Relaxed surfaces of Ge (R-3)

Miller indices refer to the conventional cell with roughly a = 9.9 Å, c = 5.9 Å. A slab's termination, or an adsorbate's site, needn't be the most stable one. Unless it was free, the lattice is the bulk crystal's, which may come from another functional.

A (10-11) slab (Ge24), relaxed in r2SCAN:
24
Lattice="6.0402 0 0 -2.0551 5.6799 0 0 0 28.2928" pbc="T T F"
Ge 1.937 3.03 7.274
Ge 3.53 4.778 8.172
Ge -0.274 3.66 8.303
Ge 5.14 1.422 9.137
Ge 2.676 1.462 9.295
Ge 2.669 3.704 10.349
Ge 0.399 4.851 10.356
Ge -0.323 1.22 11.581
Ge -1.589 4.579 11.858
Ge 3.734 1.041 13.077
Ge 1.481 2.117 13.085
Ge 1.285 4.434 13.993
Ge -1.16 4.353 14.3
Ge 0.699 0.99 15.208
Ge 4.486 2.067 15.216
Ge 1.714 4.208 16.434
Ge 2.503 1.887 16.712
Ge -0.274 3.936 17.937
Ge 3.496 5.083 17.944
Ge -0.496 1.646 18.998
Ge 3.08 1.685 19.155
Ge 0.399 5.127 19.99
Ge 2.636 4.009 20.12
Ge 0.243 0.077 21.018

A (01-12) slab (Ge32), relaxed in r2SCAN with the first 16 atoms held:
32
Lattice="6.0402 0 0 0 9.8891 0 0 0 23.7351" pbc="T T F"
Ge 2.422 0.959 9.745
Ge 5.753 3.442 9.803
Ge 4.665 0 10.261
Ge 1.284 7.407 10.346
Ge 4.882 7.427 10.594
Ge 1.5 4.945 10.679
Ge 0.412 1.503 11.137
Ge 3.744 3.985 11.195
Ge 4.477 5.904 12.54
Ge 1.768 8.387 12.598
Ge 3.339 2.462 13.141
Ge 0.68 4.945 13.056
Ge 0.896 2.483 13.389
Ge 3.555 0 13.474
Ge 2.467 6.447 13.932
Ge 5.799 8.93 13.99
Ge 3.673 8.39 6.597
Ge 5.441 2.303 7.376
Ge 0.034 4.777 7.564
Ge 5.486 9.659 7.897
Ge 3.192 2.661 8.195
Ge 4.302 6.556 8.213
Ge 2.413 4.95 8.28
Ge 1.812 8.9 8.327
Ge 0.368 0.989 15.408
Ge 3.918 3.333 15.522
Ge 5.807 4.939 15.455
Ge 5.028 7.228 15.54
Ge 2.735 0.23 15.838
Ge 2.146 5.112 16.171
Ge 2.779 7.586 16.36
Ge 4.548 1.499 17.138

A (40-41) slab (Ge48), relaxed in r2SCAN:
48
Lattice="9.7351 0 0 4.7124 8.5186 0 0 0 25.3" pbc="T T F"
Ge 4.234 3.104 6.84
Ge 7.459 6.234 6.875
Ge 5.1 5.47 7.344
Ge 13.114 7.152 7.729
Ge 10.828 6.115 8.018
Ge 6.007 1.88 8.273
Ge 7.182 8.363 8.302
Ge 2.579 2.364 8.706
Ge 9.624 8.215 8.73
Ge 8.322 0.952 8.824
Ge 8.246 4.91 8.996
Ge 9.847 2.921 9.253
Ge 4.661 5.645 9.879
Ge 6.245 3.652 9.99
Ge 11.962 6.039 10.285
Ge 6.168 7.542 10.407
Ge 8.346 6.492 11.024
Ge 12.22 8.396 11.02
Ge 3.429 2.039 11.128
Ge 5.024 0.133 11.374
Ge 9.688 2.839 11.731
Ge 1.433 0.842 12.065
Ge 7.244 3.152 12.197
Ge 11.088 4.841 12.347
Ge 3.515 3.769 12.953
Ge 7.358 5.458 13.103
Ge 13.17 7.768 13.235
Ge 4.915 5.771 13.569
Ge 9.579 8.477 13.926
Ge 11.173 6.571 14.172
Ge 2.383 0.214 14.28
Ge 6.257 2.118 14.276
Ge 8.435 1.068 14.893
Ge 2.641 2.571 15.015
Ge 8.357 4.958 15.31
Ge 9.942 2.965 15.421
Ge 4.755 5.689 16.047
Ge 6.357 3.7 16.304
Ge 6.281 7.658 16.476
Ge 4.979 0.395 16.57
Ge 12.024 6.246 16.594
Ge 7.421 0.247 16.998
Ge 8.595 6.73 17.027
Ge 3.775 2.495 17.282
Ge 1.488 1.458 17.571
Ge 9.503 3.141 17.956
Ge 7.144 2.376 18.425
Ge 10.369 5.506 18.46

A (10-10) slab (Ge32), relaxed in r2SCAN with the first 16 atoms held:
32
Lattice="5.9138 0 0 0 9.8891 0 0 0 24.2231" pbc="T T F"
Ge 0.516 3.442 9.805
Ge 3.427 5.904 10.118
Ge 5.398 7.427 10.371
Ge 2.243 0 10.684
Ge 5.642 0 10.684
Ge 2.487 2.462 10.998
Ge 4.459 3.985 11.25
Ge 1.455 6.447 11.564
Ge 2.487 8.387 12.659
Ge 5.398 0.959 12.973
Ge 1.455 2.483 13.225
Ge 1.7 4.945 13.539
Ge 4.214 4.945 13.539
Ge 4.459 7.407 13.852
Ge 0.516 8.93 14.105
Ge 3.427 1.503 14.418
Ge 4.087 7.487 6.74
Ge 1.704 1.094 7.099
Ge 3.522 5.053 7.674
Ge 0.326 7.554 8.093
Ge 3.4 2.529 8.163
Ge 2.471 8.894 8.248
Ge 1.238 5.311 8.353
Ge 5.598 1.473 8.593
Ge 4.258 3.471 15.631
Ge 2.705 9.522 15.87
Ge 1.471 5.94 15.975
Ge 0.542 2.415 16.06
Ge 3.616 7.279 16.131
Ge 0.42 9.781 16.549
Ge 2.239 3.851 17.124
Ge 5.769 7.346 17.484

A (12-32) slab (Ge40), relaxed in r2SCAN:
40
Lattice="6.9384 0 0 -3.3603 11.0216 0 0 0 24.489" pbc="T T F"
Ge -1.062 9.551 6.73
Ge 1.334 10.412 7.327
Ge 0.403 5.202 7.94
Ge 6.329 1.164 8.012
Ge 5.52 3.592 8.122
Ge -0.615 7.463 8.145
Ge 2.637 8.838 8.804
Ge -2.359 10.366 8.815
Ge 2.559 4.986 9.075
Ge 4.123 6.917 9.198
Ge 4.218 0.697 9.578
Ge 2.885 2.759 10.122
Ge 0.675 8.168 10.149
Ge -0.689 4.174 10.631
Ge -0.709 10.165 10.737
Ge 1.091 5.884 11.025
Ge 0.758 2.307 11.337
Ge 5.943 0.556 11.361
Ge 4.265 7.462 11.699
Ge 4.166 3.73 11.991
Ge 2.99 9.44 12.498
Ge 2.891 5.708 12.79
Ge 4.573 1.593 13.128
Ge -0.54 10.863 13.152
Ge -0.873 7.286 13.464
Ge 0.927 3.005 13.752
Ge 0.907 8.997 13.858
Ge -0.458 5.002 14.34
Ge -2.667 10.412 14.367
Ge 6.298 1.451 14.911
Ge 3.033 6.253 15.291
Ge -2.342 8.184 15.414
Ge 2.577 2.804 15.674
Ge 4.519 4.332 15.685
Ge 0.833 5.707 16.344
Ge 1.636 9.578 16.367
Ge 4.188 0.985 16.477
Ge -0.185 7.968 16.549
Ge 5.822 2.759 17.162
Ge 1.28 3.62 17.759
